Relaxed structures from a DFT study of Sn on Ge's site in free-standing monolayer GeSe (puckered)

They can include metastable forms and reference structures, such as a clean host or a free molecule. Learned potentials proposed many of the starting structures, and made any amorphous part.

A slab (Ge49Se50Sn, charge +2), relaxed in r2SCAN+rVV10:
100
Lattice="18.8253 0 0 0 23.1651 0 0 0 19" pbc="T T F"
Se 16.949 2.979 7.932
Se 1.844 21.546 7.908
Ge 15.053 -0.001 8.047
Ge 0.09 4.646 7.983
Ge 3.887 0.125 8.104
Se 13.166 2.94 8.094
Ge 3.741 4.519 8.131
Ge 7.552 4.642 8.116
Ge 11.267 4.671 8.098
Ge 15.027 4.695 8.057
Ge 15.014 18.395 8.142
Ge 18.77 18.373 8.063
Ge 7.631 23.134 8.067
Ge 11.33 23.102 8.055
Se 5.689 2.862 8.211
Se 9.428 2.908 8.22
Ge 0.009 9.238 8.216
Ge 3.803 9.249 8.225
Ge 15.06 9.215 8.189
Ge 0.012 13.805 8.236
Ge 11.276 18.456 8.182
Se 5.664 21.457 8.221
Se 1.828 2.777 8.273
Se 13.218 7.419 8.332
Se 1.92 7.532 8.288
Se 9.428 7.501 8.309
Se 16.942 7.49 8.302
Ge 7.503 9.205 8.262
Ge 11.327 9.199 8.269
Ge 3.772 13.801 8.267
Ge 7.521 13.813 8.29
Ge 11.242 13.839 8.282
Ge 15.045 13.845 8.274
Se 13.135 16.677 8.339
Se 16.933 16.672 8.316
Ge 3.695 18.564 8.258
Ge 7.494 18.567 8.256
Se 9.456 21.359 8.251
Se 13.226 21.412 8.291
Se 16.917 21.412 8.307
Se 5.63 7.45 8.351
Se 1.893 12.075 8.403
Se 5.659 12.087 8.444
Se 13.147 12.14 8.425
Se 16.938 12.109 8.39
Se 1.89 16.775 8.394
Se 9.342 16.802 8.411
Se 9.386 12.068 8.464
Se 5.552 16.893 8.502
Ge 18.751 23.156 8.612
Ge 1.658 20.793 10.162
Ge 16.837 2.644 10.372
Se 7.624 0.546 10.535
Se 11.35 0.594 10.497
Se 15.14 0.806 10.471
Se 0.038 5.195 10.47
Se 18.763 19.147 10.546
Se 3.941 0.554 10.588
Ge 13.131 2.41 10.561
Se 15.201 4.935 10.609
Se 3.733 5.064 10.604
Se 7.552 5.155 10.598
Se 11.317 5.155 10.606
Se 15.017 18.995 10.595
Se 11.305 19.107 10.633
Ge 5.792 2.307 10.677
Ge 9.475 2.302 10.678
Ge 16.969 6.849 10.74
Ge 1.923 6.893 10.724
Se 7.521 9.708 10.743
Se 11.321 9.719 10.743
Se 18.82 9.744 10.691
Se 3.77 9.755 10.707
Se 15.056 9.774 10.657
Se 0.004 14.41 10.701
Se 3.745 14.417 10.731
Se 15.059 14.448 10.734
Se 7.487 14.483 10.744
Se 11.243 14.461 10.731
Se 7.489 19.227 10.689
Se 3.588 19.473 10.75
Ge 9.459 20.884 10.741
Ge 5.714 21.085 10.711
Ge 5.638 6.828 10.793
Ge 13.229 6.784 10.75
Ge 9.414 6.906 10.762
Ge 16.942 11.49 10.846
Ge 16.951 16.143 10.805
Ge 13.146 16.176 10.826
Ge 13.197 20.793 10.76
Ge 16.786 20.818 10.757
Sn 1.847 2.24 10.929
Ge 9.41 11.434 10.917
Ge 1.879 11.474 10.867
Ge 5.653 11.468 10.904
Ge 13.181 11.494 10.875
Ge 1.868 16.129 10.871
Ge 5.594 16.165 10.945
Ge 9.378 16.212 10.879
Se 0.586 22.739 11.092

A slab (Ge49Se50Sn, charge +2), relaxed in r2SCAN+rVV10:
100
Lattice="18.8253 0 0 0 23.1651 0 0 0 19" pbc="T T F"
Ge 11.296 9.188 7.838
Ge 0.005 9.197 7.891
Ge 3.762 9.197 7.891
Ge 7.527 9.195 7.859
Ge 15.064 9.195 7.859
Se 5.646 7.462 8.034
Se 9.409 7.455 8.003
Se 13.182 7.455 8.002
Se 16.946 7.461 8.033
Se 1.883 12.173 8.015
Se 5.64 12.176 7.996
Se 9.407 12.181 7.962
Se 13.184 12.181 7.961
Se 16.952 12.175 7.994
Ge 0.007 13.92 8.001
Ge 3.76 13.92 8.001
Ge 7.521 13.921 7.972
Ge 11.296 13.921 7.955
Ge 15.07 13.921 7.971
Ge 7.513 4.509 8.131
Ge 11.296 4.529 8.098
Ge 15.079 4.509 8.131
Se 1.883 7.456 8.057
Ge 3.769 4.507 8.16
Ge 18.823 4.507 8.16
Se 9.405 16.82 8.248
Se 13.186 16.821 8.247
Se 9.412 2.805 8.342
Se 13.18 2.805 8.341
Se 1.883 16.842 8.327
Se 5.633 16.836 8.298
Se 16.959 16.836 8.296
Ge 7.522 18.563 8.309
Ge 11.295 18.553 8.279
Ge 15.07 18.564 8.307
Se 5.642 2.778 8.422
Se 16.949 2.778 8.42
Ge 0.008 18.583 8.358
Ge 3.759 18.583 8.358
Ge 7.536 23.112 8.393
Ge 11.296 23.106 8.355
Ge 15.056 23.112 8.391
Se 1.883 2.804 8.452
Se 5.646 21.39 8.517
Se 9.414 21.37 8.467
Se 13.177 21.371 8.466
Se 16.946 21.39 8.515
Ge 3.774 23.149 8.521
Ge 18.818 23.149 8.52
Se 1.884 21.418 8.571
Se 7.539 9.825 10.333
Se 11.296 9.825 10.311
Se 15.053 9.825 10.332
Se 3.771 9.824 10.363
Se 18.82 9.824 10.363
Ge 5.656 11.559 10.439
Ge 9.419 11.564 10.404
Ge 13.173 11.564 10.403
Ge 16.935 11.56 10.438
Se 7.54 5.279 10.545
Se 11.296 5.273 10.521
Se 15.051 5.28 10.545
Ge 1.883 7.024 10.542
Ge 5.671 7.027 10.52
Ge 9.421 7.013 10.49
Ge 13.17 7.013 10.49
Ge 16.921 7.026 10.52
Ge 1.883 11.556 10.458
Se -0.002 14.373 10.509
Se 3.768 14.372 10.51
Se 7.534 14.375 10.48
Se 11.296 14.374 10.461
Se 15.057 14.375 10.477
Se 3.78 5.296 10.57
Se 18.811 5.297 10.57
Ge 1.883 16.095 10.747
Ge 5.653 16.098 10.722
Ge 9.416 16.103 10.678
Ge 13.176 16.104 10.677
Ge 16.939 16.098 10.721
Se 7.582 0.562 10.84
Se 11.296 0.575 10.8
Se 15.01 0.563 10.838
Ge 9.436 2.326 10.841
Ge 13.157 2.326 10.84
Se 3.772 19.026 10.848
Se 7.546 18.999 10.796
Se 11.296 18.992 10.769
Se 15.046 18.999 10.794
Se 18.819 19.026 10.847
Ge 5.708 2.289 10.927
Ge 16.883 2.288 10.927
Ge 9.425 20.734 10.938
Ge 13.167 20.735 10.937
Se 3.866 0.508 10.977
Se 18.725 0.508 10.976
Ge 5.672 20.747 10.987
Ge 16.919 20.747 10.986
Ge 1.883 20.758 11.029
Sn 1.883 2.405 11.162

A slab (Ge49Se50Sn), relaxed in r2SCAN+rVV10:
100
Lattice="18.8253 0 0 0 23.1651 0 0 0 19" pbc="T T F"
Ge 11.296 9.223 8.049
Ge 0.004 13.861 8.048
Ge 3.762 13.861 8.047
Ge 7.524 13.861 8.038
Ge 11.296 13.863 8.034
Ge 15.067 13.861 8.039
Ge 3.776 4.585 8.107
Ge 7.524 4.581 8.108
Ge 11.297 4.597 8.094
Ge 15.069 4.581 8.11
Ge 18.815 4.585 8.109
Ge 0 9.222 8.061
Ge 3.766 9.222 8.061
Ge 7.535 9.228 8.054
Ge 15.057 9.227 8.056
Ge 0.004 18.514 8.097
Ge 3.763 18.514 8.096
Ge 7.53 18.491 8.066
Ge 11.296 18.479 8.054
Ge 15.062 18.491 8.068
Ge 7.539 23.115 8.105
Ge 11.296 23.115 8.096
Ge 15.053 23.115 8.108
Se 9.416 2.868 8.245
Se 13.176 2.867 8.247
Se 1.883 7.492 8.21
Se 5.654 7.502 8.209
Se 9.413 7.498 8.205
Se 13.178 7.498 8.206
Se 16.938 7.501 8.211
Se 1.883 12.13 8.183
Se 5.642 12.131 8.177
Se 9.41 12.137 8.167
Se 13.181 12.136 8.167
Se 16.949 12.131 8.178
Se 1.883 16.783 8.211
Se 5.638 16.775 8.197
Se 9.41 16.754 8.175
Se 13.182 16.754 8.175
Se 16.954 16.775 8.198
Se 5.653 21.395 8.248
Se 9.418 21.385 8.226
Se 13.173 21.385 8.227
Se 16.939 21.395 8.25
Ge 3.776 23.145 8.188
Ge 18.816 23.144 8.188
Se 5.65 2.849 8.286
Se 16.942 2.849 8.289
Se 1.884 2.887 8.303
Se 1.883 21.423 8.292
Se 11.296 5.203 10.544
Se 0 9.826 10.512
Se 3.766 9.825 10.512
Se 7.535 9.834 10.505
Se 11.295 9.837 10.498
Se 15.057 9.834 10.506
Se 0.002 14.443 10.505
Se 3.764 14.443 10.504
Se 7.528 14.441 10.495
Se 11.296 14.439 10.491
Se 15.064 14.441 10.495
Se 7.543 19.044 10.527
Se 11.296 19.039 10.517
Se 15.049 19.044 10.528
Se 7.571 0.529 10.565
Se 11.295 0.537 10.554
Se 15.02 0.529 10.567
Se 3.781 5.226 10.551
Se 7.539 5.208 10.553
Se 15.052 5.209 10.555
Se 18.81 5.226 10.552
Ge 1.883 11.552 10.64
Ge 5.649 11.556 10.634
Ge 9.415 11.564 10.626
Ge 13.176 11.564 10.626
Ge 16.943 11.556 10.635
Ge 5.647 16.168 10.647
Ge 9.413 16.165 10.63
Ge 13.179 16.165 10.63
Ge 16.944 16.169 10.648
Se 3.771 19.072 10.56
Se 18.821 19.071 10.561
Se 3.857 0.48 10.659
Se 18.734 0.48 10.659
Ge 5.699 2.242 10.742
Ge 16.893 2.243 10.745
Ge 9.43 2.271 10.698
Ge 13.161 2.271 10.7
Ge 1.883 6.947 10.671
Ge 9.42 6.935 10.667
Ge 13.171 6.935 10.668
Ge 5.671 6.95 10.671
Ge 16.921 6.95 10.673
Ge 1.883 16.169 10.658
Ge 1.883 20.795 10.729
Ge 5.669 20.783 10.698
Ge 9.421 20.769 10.676
Ge 13.17 20.769 10.677
Ge 16.923 20.783 10.699
Sn 1.883 2.353 10.966

A slab (Ge49Se50Sn, charge +1, net moment 1 μB), relaxed in r2SCAN+rVV10:
100
Lattice="18.8253 0 0 0 23.1651 0 0 0 19" pbc="T T F"
Ge 0 9.235 8.019
Ge 3.766 9.235 8.019
Ge 7.535 9.239 8.012
Ge 11.296 9.234 8.006
Ge 15.057 9.239 8.012
Ge 3.774 4.557 8.085
Ge 7.521 4.556 8.082
Ge 11.296 4.573 8.065
Ge 15.071 4.557 8.082
Ge 18.818 4.557 8.085
Se 1.883 7.497 8.133
Se 5.653 7.505 8.128
Se 9.413 7.501 8.125
Se 13.179 7.501 8.125
Se 16.939 7.505 8.129
Ge 0.004 13.896 8.132
Ge 3.762 13.896 8.132
Ge 7.525 13.897 8.123
Ge 11.296 13.899 8.121
Ge 15.066 13.897 8.123
Se 9.415 2.843 8.241
Se 13.177 2.843 8.241
Se 1.883 12.158 8.194
Se 5.643 12.16 8.188
Se 9.41 12.165 8.177
Se 13.181 12.165 8.177
Se 16.948 12.16 8.187
Ge 7.529 18.505 8.236
Ge 11.296 18.494 8.222
Ge 15.063 18.505 8.235
Ge 7.54 23.092 8.203
Ge 11.296 23.091 8.189
Ge 15.052 23.092 8.202
Se 5.648 2.821 8.289
Se 16.944 2.821 8.289
Se 1.883 2.855 8.311
Se 1.883 16.791 8.337
Se 5.638 16.783 8.323
Se 9.41 16.763 8.298
Se 13.182 16.764 8.298
Se 16.953 16.783 8.322
Ge 0.004 18.526 8.263
Ge 3.763 18.526 8.264
Se 9.418 21.36 8.341
Se 13.173 21.36 8.341
Ge 3.777 23.124 8.292
Ge 18.816 23.125 8.292
Se 1.883 21.4 8.404
Se 5.653 21.372 8.361
Se 16.939 21.372 8.361
Se 3.78 5.244 10.525
Se 7.537 5.224 10.525
Se 11.296 5.218 10.514
Se 15.054 5.224 10.525
Se 18.812 5.244 10.525
Se -0.001 9.803 10.492
Se 3.767 9.803 10.492
Se 7.534 9.809 10.485
Se 11.296 9.811 10.478
Se 15.057 9.809 10.485
Se 11.296 0.565 10.635
Ge 1.883 6.969 10.597
Ge 5.67 6.971 10.593
Ge 9.42 6.954 10.589
Ge 13.172 6.954 10.589
Ge 16.921 6.971 10.593
Ge 1.883 11.531 10.64
Ge 5.649 11.535 10.634
Ge 9.416 11.541 10.624
Ge 13.176 11.541 10.624
Ge 16.942 11.535 10.634
Se 0.001 14.415 10.61
Se 3.765 14.415 10.61
Se 7.529 14.414 10.601
Se 11.296 14.412 10.598
Se 15.063 14.414 10.6
Se 7.574 0.554 10.652
Se 15.018 0.554 10.651
Ge 9.431 2.305 10.714
Ge 13.161 2.305 10.714
Se 7.543 19.045 10.699
Se 11.296 19.039 10.687
Se 15.049 19.044 10.698
Se 3.771 19.072 10.73
Se 18.821 19.073 10.729
Se 3.861 0.5 10.753
Se 18.731 0.5 10.753
Ge 5.7 2.273 10.766
Ge 16.892 2.273 10.766
Ge 1.883 16.143 10.784
Ge 5.648 16.143 10.774
Ge 9.413 16.142 10.754
Ge 13.179 16.143 10.754
Ge 16.944 16.143 10.773
Ge 5.668 20.792 10.832
Ge 9.422 20.777 10.812
Ge 13.17 20.777 10.811
Ge 16.923 20.792 10.832
Ge 1.883 20.804 10.863
Sn 1.883 2.385 10.994

A slab (Ge49Se50Sn), relaxed in HSE06:
100
Lattice="18.9911 0 0 0 23.0254 0 0 0 19" pbc="T T F"
Ge 7.59 13.783 8.049
Ge 11.395 13.785 8.044
Ge 15.199 13.783 8.049
Ge 3.808 4.564 8.119
Ge 7.589 4.559 8.114
Ge 11.395 4.574 8.097
Ge 15.201 4.559 8.114
Ge 18.983 4.564 8.119
Ge -0.001 9.174 8.069
Ge 3.799 9.175 8.07
Ge 7.6 9.18 8.062
Ge 11.394 9.175 8.055
Ge 15.189 9.179 8.062
Ge 0.003 13.782 8.059
Ge 3.795 13.782 8.059
Ge 0.003 18.405 8.103
Ge 3.795 18.405 8.103
Ge 7.595 18.381 8.072
Ge 11.395 18.368 8.059
Ge 15.194 18.382 8.073
Ge 7.606 22.977 8.108
Ge 11.395 22.977 8.095
Ge 15.184 22.977 8.108
Se 9.498 2.843 8.23
Se 13.292 2.842 8.23
Se 1.899 7.441 8.199
Se 9.496 7.447 8.19
Se 13.293 7.447 8.19
Se 17.087 7.45 8.197
Se 5.703 7.451 8.197
Se 1.899 12.048 8.176
Se 5.691 12.05 8.169
Se 17.098 12.05 8.169
Se 9.492 12.056 8.157
Se 13.297 12.055 8.158
Se 9.492 16.641 8.163
Se 13.298 16.642 8.164
Se 1.899 16.672 8.201
Se 5.686 16.664 8.187
Se 17.103 16.664 8.187
Se 9.502 21.244 8.209
Se 13.289 21.244 8.209
Se 5.704 21.254 8.231
Se 17.087 21.254 8.232
Ge 3.811 23.006 8.194
Ge 18.979 23.007 8.194
Se 5.698 2.823 8.277
Se 17.091 2.824 8.277
Se 1.9 2.861 8.296
Se 1.899 21.284 8.278
Se 11.395 5.165 10.546
Se -0.001 9.757 10.522
Se 3.799 9.757 10.522
Se 7.6 9.766 10.514
Se 11.394 9.768 10.506
Se 15.189 9.765 10.514
Se 0.001 14.347 10.517
Se 3.797 14.347 10.517
Se 7.593 14.346 10.507
Se 11.395 14.343 10.502
Se 15.196 14.345 10.507
Se 7.609 18.92 10.533
Se 11.394 18.913 10.522
Se 15.181 18.92 10.534
Se 7.639 0.514 10.568
Se 11.395 0.524 10.553
Se 15.151 0.513 10.569
Se 3.814 5.193 10.562
Se 7.605 5.172 10.559
Se 15.184 5.172 10.559
Se 18.976 5.191 10.562
Ge 1.899 11.487 10.633
Ge 5.698 11.491 10.626
Ge 9.498 11.499 10.616
Ge 13.291 11.499 10.616
Ge 17.091 11.491 10.626
Ge 1.899 16.077 10.649
Ge 5.697 16.076 10.638
Ge 9.495 16.074 10.619
Ge 13.294 16.074 10.62
Ge 17.092 16.076 10.638
Se 3.804 18.948 10.567
Se 18.986 18.947 10.567
Se 3.896 0.461 10.666
Se 18.895 0.463 10.667
Ge 5.751 2.23 10.732
Ge 17.039 2.23 10.731
Ge 9.514 2.26 10.682
Ge 13.277 2.26 10.683
Ge 1.899 6.915 10.661
Ge 5.722 6.917 10.659
Ge 9.503 6.899 10.652
Ge 13.286 6.9 10.652
Ge 17.068 6.916 10.66
Ge 9.504 20.647 10.66
Ge 13.285 20.647 10.66
Ge 1.899 20.673 10.716
Ge 5.718 20.663 10.683
Ge 17.073 20.663 10.683
Sn 1.902 2.334 10.956

A slab (Ge49Se50Sn, charge -1, net moment 1 μB), relaxed in r2SCAN+rVV10:
100
Lattice="18.8253 0 0 0 23.1651 0 0 0 19" pbc="T T F"
Ge 3.784 4.593 8.098
Ge 7.536 4.585 8.097
Ge 11.297 4.602 8.08
Ge 15.058 4.586 8.097
Ge 18.804 4.593 8.099
Ge 3.774 9.238 8.074
Ge 7.555 9.248 8.068
Ge 11.298 9.243 8.065
Ge 15.039 9.248 8.071
Ge 18.812 9.239 8.076
Ge 3.77 13.869 8.087
Ge 7.545 13.875 8.076
Ge 11.3 13.882 8.073
Ge 15.049 13.876 8.077
Ge 18.816 13.869 8.087
Ge 3.771 18.507 8.118
Ge 7.55 18.488 8.086
Ge 11.299 18.482 8.074
Ge 15.044 18.49 8.085
Ge 18.815 18.508 8.116
Ge 7.555 23.11 8.098
Ge 11.298 23.115 8.087
Ge 15.038 23.11 8.094
Se 9.416 2.852 8.217
Se 13.176 2.851 8.214
Se 1.882 7.511 8.201
Se 5.657 7.515 8.199
Se 9.415 7.493 8.192
Se 13.177 7.491 8.193
Se 16.934 7.51 8.201
Se 1.882 12.142 8.208
Se 5.647 12.138 8.2
Se 9.414 12.128 8.186
Se 13.18 12.125 8.186
Se 16.944 12.133 8.201
Se 9.415 16.73 8.189
Se 13.179 16.728 8.19
Se 1.882 16.782 8.233
Se 5.643 16.767 8.217
Se 16.948 16.764 8.217
Se 5.659 21.381 8.233
Se 9.421 21.362 8.212
Se 13.17 21.36 8.208
Se 16.933 21.378 8.228
Ge 3.783 23.13 8.18
Ge 18.806 23.132 8.177
Se 5.647 2.849 8.266
Se 16.944 2.846 8.264
Se 1.883 2.896 8.277
Se 1.883 21.411 8.272
Se 11.296 0.545 10.535
Se 15.029 0.528 10.545
Se 3.778 5.21 10.543
Se 7.531 5.2 10.539
Se 11.294 5.2 10.525
Se 15.059 5.202 10.539
Se 18.816 5.212 10.544
Se 0.003 9.807 10.532
Se 3.765 9.806 10.53
Se 7.53 9.825 10.52
Se 11.295 9.833 10.513
Se 15.06 9.827 10.523
Se 0.004 14.434 10.544
Se 3.763 14.433 10.544
Se 7.525 14.44 10.53
Se 11.296 14.446 10.525
Se 15.066 14.443 10.531
Se 7.54 19.046 10.538
Se 11.295 19.051 10.527
Se 15.052 19.052 10.537
Se 3.849 0.451 10.647
Se 7.562 0.525 10.55
Se 18.745 0.453 10.644
Ge 9.407 6.928 10.648
Ge 13.18 6.926 10.649
Ge 5.635 11.558 10.649
Ge 9.405 11.558 10.64
Ge 13.182 11.558 10.64
Ge 9.403 16.173 10.646
Ge 13.185 16.171 10.647
Se 3.77 19.064 10.576
Se 18.823 19.068 10.574
Ge 5.667 2.249 10.719
Ge 16.925 2.246 10.717
Ge 9.413 2.271 10.67
Ge 13.175 2.271 10.667
Ge 1.887 6.961 10.654
Ge 5.656 6.958 10.653
Ge 16.938 6.954 10.656
Ge 1.886 11.557 10.656
Ge 16.958 11.555 10.652
Ge 1.885 16.184 10.677
Ge 5.635 16.18 10.666
Ge 16.958 16.179 10.666
Ge 1.886 20.817 10.711
Ge 5.653 20.802 10.686
Ge 9.408 20.778 10.666
Ge 13.178 20.779 10.662
Ge 16.941 20.803 10.682
Sn 1.886 2.378 10.935

A slab (Ge49Se50Sn, charge -1, net moment 1 μB), relaxed in r2SCAN+rVV10:
100
Lattice="18.8253 0 0 0 23.1651 0 0 0 19" pbc="T T F"
Ge 3.768 13.863 8.043
Ge 7.547 13.87 8.048
Ge 11.305 13.877 8.048
Ge 15.049 13.872 8.042
Ge 18.811 13.864 8.039
Ge 3.782 4.589 8.127
Ge 7.537 4.582 8.138
Ge 11.3 4.601 8.125
Ge 15.057 4.587 8.133
Ge 18.8 4.59 8.124
Ge 3.773 9.224 8.064
Ge 7.557 9.234 8.07
Ge 11.302 9.23 8.07
Ge 15.039 9.236 8.065
Ge 18.808 9.225 8.06
Ge 3.77 18.518 8.097
Ge 7.553 18.497 8.077
Ge 11.304 18.49 8.068
Ge 15.044 18.502 8.07
Ge 18.81 18.519 8.089
Ge 7.557 23.122 8.131
Ge 11.302 23.127 8.124
Ge 15.038 23.126 8.124
Se 1.883 7.498 8.204
Se 5.66 7.506 8.213
Se 9.415 7.485 8.218
Se 13.176 7.477 8.211
Se 16.933 7.494 8.207
Se 1.882 12.135 8.167
Se 5.648 12.136 8.171
Se 9.415 12.127 8.168
Se 13.18 12.117 8.162
Se 16.943 12.124 8.163
Se 9.416 16.741 8.171
Se 13.179 16.734 8.166
Se 1.882 16.791 8.191
Se 5.644 16.779 8.187
Se 16.946 16.768 8.178
Se 5.66 21.396 8.242
Se 9.423 21.377 8.236
Se 13.17 21.371 8.229
Se 16.931 21.387 8.234
Ge 3.78 23.144 8.201
Ge 18.801 23.146 8.194
Se 5.648 2.849 8.307
Se 13.175 2.85 8.26
Se 16.941 2.842 8.299
Se 1.883 2.894 8.305
Se 9.416 2.855 8.268
Se 1.882 21.423 8.273
Se 0.005 9.82 10.508
Se 3.764 9.816 10.514
Se 7.529 9.833 10.517
Se 11.295 9.842 10.511
Se 15.061 9.838 10.509
Se 0.006 14.438 10.493
Se 3.762 14.432 10.499
Se 7.524 14.437 10.501
Se 11.296 14.444 10.499
Se 15.067 14.445 10.492
Se 7.539 19.033 10.535
Se 11.295 19.039 10.526
Se 15.053 19.044 10.525
Se 7.561 0.515 10.59
Se 11.295 0.538 10.578
Se 15.029 0.526 10.58
Se 3.778 5.217 10.57
Se 7.53 5.203 10.579
Se 11.294 5.206 10.567
Se 15.06 5.212 10.571
Se 18.818 5.223 10.564
Ge 1.89 11.568 10.62
Ge 5.635 11.57 10.624
Ge 9.402 11.571 10.624
Ge 13.181 11.567 10.621
Ge 16.96 11.564 10.619
Ge 1.889 16.185 10.632
Ge 5.634 16.182 10.633
Ge 9.4 16.172 10.625
Ge 13.183 16.17 10.621
Ge 16.961 16.177 10.626
Se -0.002 19.061 10.551
Se 3.77 19.055 10.56
Se 3.848 0.439 10.674
Se 18.748 0.455 10.663
Ge 9.408 2.266 10.718
Ge 13.17 2.266 10.712
Ge 9.403 6.936 10.679
Ge 13.177 6.935 10.673
Ge 1.892 6.97 10.662
Ge 5.657 6.969 10.672
Ge 16.941 6.961 10.668
Ge 1.89 20.808 10.706
Ge 5.653 20.796 10.688
Ge 9.405 20.767 10.682
Ge 13.175 20.766 10.676
Ge 16.943 20.791 10.681
Ge 5.666 2.244 10.757
Ge 16.928 2.238 10.751
Sn 1.899 2.372 10.961

A slab (Ge49Se50Sn, charge -2), relaxed in r2SCAN+rVV10:
100
Lattice="18.8253 0 0 0 23.1651 0 0 0 19" pbc="T T F"
Ge 11.308 18.474 7.85
Ge 15.067 18.464 7.84
Ge -0.001 13.878 7.879
Ge 3.773 13.886 7.898
Ge 7.537 13.899 7.893
Ge 11.305 13.917 7.876
Ge 15.039 13.902 7.868
Se 9.403 16.749 7.929
Se 13.193 16.688 7.895
Se 16.972 16.743 7.935
Ge 0 18.527 7.911
Ge 7.553 18.549 7.922
Ge 7.577 9.25 8.008
Ge 11.286 9.183 8.004
Ge 15.02 9.207 7.995
Ge 3.774 9.267 8.001
Ge 18.769 9.276 7.984
Se 1.893 12.147 8.032
Se 5.651 12.155 8.042
Se 9.413 12.171 8.024
Se 13.169 12.153 8.007
Se 16.938 12.156 8.005
Se 1.902 16.81 8.009
Se 5.645 16.821 8.012
Ge 3.775 18.585 7.989
Se 9.459 21.319 8.002
Se 16.92 21.33 8.004
Se 13.194 21.354 8.027
Ge 11.308 23.075 7.989
Ge 15.068 23.083 7.979
Ge 3.77 4.614 8.114
Ge 15.093 4.555 8.15
Se 1.889 21.387 8.139
Se 5.643 21.387 8.132
Ge 18.809 23.12 8.102
Ge 11.216 4.527 8.18
Ge 0.02 4.592 8.192
Se 9.399 7.474 8.235
Se 13.16 7.46 8.218
Se 16.924 7.515 8.199
Se 1.853 7.578 8.158
Se 5.675 7.56 8.194
Ge 7.563 23.112 8.157
Se 13.168 2.866 8.259
Se 16.981 2.853 8.333
Ge 7.446 4.494 8.28
Ge 3.762 23.156 8.327
Se 9.349 2.803 8.396
Se 1.924 2.95 8.501
Se 5.522 2.866 8.626
Se 0.006 14.479 10.318
Se 3.77 14.498 10.338
Se 7.532 14.504 10.329
Se 11.298 14.51 10.311
Se 15.061 14.489 10.304
Se 11.315 18.975 10.289
Se 15.073 18.979 10.285
Se 3.765 9.912 10.436
Se 7.548 9.929 10.435
Se 11.295 9.912 10.413
Se 15.041 9.916 10.409
Se 18.803 9.927 10.417
Ge 1.881 16.226 10.446
Ge 5.654 16.243 10.45
Ge 13.183 16.249 10.364
Ge 16.947 16.219 10.394
Ge 9.414 16.254 10.392
Se 7.575 19.035 10.364
Se 18.792 19.027 10.361
Se 3.765 19.061 10.447
Se 18.772 0.314 10.535
Se 11.353 0.398 10.468
Se 15.047 0.426 10.454
Se 3.745 5.445 10.527
Ge 1.875 11.642 10.496
Ge 5.654 11.645 10.505
Ge 13.167 11.647 10.471
Ge 9.43 11.657 10.486
Ge 16.917 11.655 10.469
Ge 13.185 20.67 10.464
Ge 9.4 20.829 10.467
Ge 16.95 20.799 10.46
Se 7.628 0.2 10.598
Se 11.279 5.19 10.608
Se 15.062 5.21 10.583
Se 18.821 5.309 10.609
Ge 1.835 7.117 10.631
Ge 1.859 20.796 10.57
Ge 5.663 20.832 10.576
Ge 13.188 2.135 10.672
Ge 17.008 2.057 10.749
Se 7.504 5.265 10.673
Ge 9.412 6.945 10.71
Ge 13.165 6.91 10.684
Ge 16.912 6.986 10.672
Ge 5.68 7.088 10.668
Se 3.815 0.078 10.809
Ge 9.356 1.975 10.805
Ge 5.107 2.324 11.061
Sn 2.293 2.453 11.16

A slab (Ge49Se50Sn, charge -2, net moment 2 μB), relaxed in r2SCAN+rVV10:
100
Lattice="18.8253 0 0 0 23.1651 0 0 0 19" pbc="T T F"
Ge 7.544 13.87 8.05
Ge 11.297 18.485 8.045
Ge 3.784 4.595 8.085
Ge 7.535 4.59 8.092
Ge 11.298 4.61 8.083
Ge 15.057 4.591 8.094
Ge 18.803 4.595 8.086
Ge 3.775 9.234 8.062
Ge 7.552 9.244 8.06
Ge 11.298 9.24 8.061
Ge 15.04 9.244 8.061
Ge 18.813 9.235 8.062
Ge 3.772 13.863 8.056
Ge 11.298 13.878 8.05
Ge 15.048 13.871 8.05
Ge 18.817 13.864 8.056
Ge 3.773 18.511 8.081
Ge 7.55 18.492 8.053
Ge 15.043 18.493 8.054
Ge 18.816 18.511 8.081
Ge 7.555 23.119 8.077
Ge 11.297 23.125 8.073
Ge 15.037 23.12 8.077
Se 9.418 2.867 8.238
Se 13.175 2.865 8.239
Se 1.883 7.516 8.223
Se 5.657 7.518 8.225
Se 9.415 7.498 8.22
Se 13.177 7.497 8.22
Se 16.934 7.516 8.226
Se 1.883 12.145 8.213
Se 5.648 12.14 8.207
Se 9.414 12.131 8.197
Se 13.179 12.129 8.197
Se 16.944 12.138 8.207
Se 9.415 16.739 8.186
Se 13.178 16.738 8.186
Se 1.883 16.792 8.222
Se 5.644 16.775 8.207
Se 16.947 16.774 8.208
Se 5.659 21.397 8.229
Se 9.422 21.378 8.216
Se 13.169 21.376 8.216
Se 16.931 21.395 8.23
Ge 3.784 23.143 8.155
Ge 18.805 23.143 8.154
Se 1.882 2.907 8.288
Se 5.648 2.86 8.282
Se 16.942 2.859 8.284
Se 1.882 21.429 8.27
Se 7.56 0.535 10.537
Se 15.03 0.536 10.538
Se 11.294 0.55 10.531
Se 3.774 5.213 10.54
Se 7.529 5.208 10.542
Se 11.295 5.207 10.535
Se 15.061 5.21 10.544
Se 18.818 5.215 10.54
Se 0.004 9.818 10.523
Se 3.763 9.817 10.523
Se 7.528 9.837 10.518
Se 11.295 9.842 10.514
Se 15.063 9.839 10.518
Se 0.005 14.446 10.516
Se 3.762 14.445 10.516
Se 7.524 14.454 10.507
Se 11.295 14.457 10.506
Se 15.067 14.456 10.507
Se 3.77 19.075 10.545
Se 7.538 19.059 10.511
Se 11.295 19.059 10.504
Se 15.053 19.06 10.511
Se 18.822 19.076 10.544
Se 3.845 0.461 10.629
Se 18.748 0.464 10.628
Ge 9.403 16.177 10.65
Ge 13.186 16.177 10.649
Ge 5.664 2.249 10.74
Ge 16.928 2.246 10.743
Ge 9.413 2.271 10.695
Ge 13.175 2.27 10.696
Ge 9.406 6.928 10.683
Ge 13.183 6.928 10.683
Ge 1.885 6.958 10.684
Ge 5.649 6.953 10.688
Ge 16.944 6.951 10.69
Ge 1.885 11.56 10.671
Ge 5.631 11.561 10.666
Ge 9.405 11.562 10.659
Ge 13.184 11.561 10.659
Ge 16.961 11.56 10.667
Ge 1.885 16.189 10.673
Ge 5.633 16.186 10.663
Ge 16.96 16.185 10.664
Ge 1.885 20.819 10.713
Ge 5.65 20.808 10.686
Ge 9.408 20.781 10.672
Ge 13.18 20.78 10.673
Ge 16.942 20.807 10.687
Sn 1.888 2.383 10.955
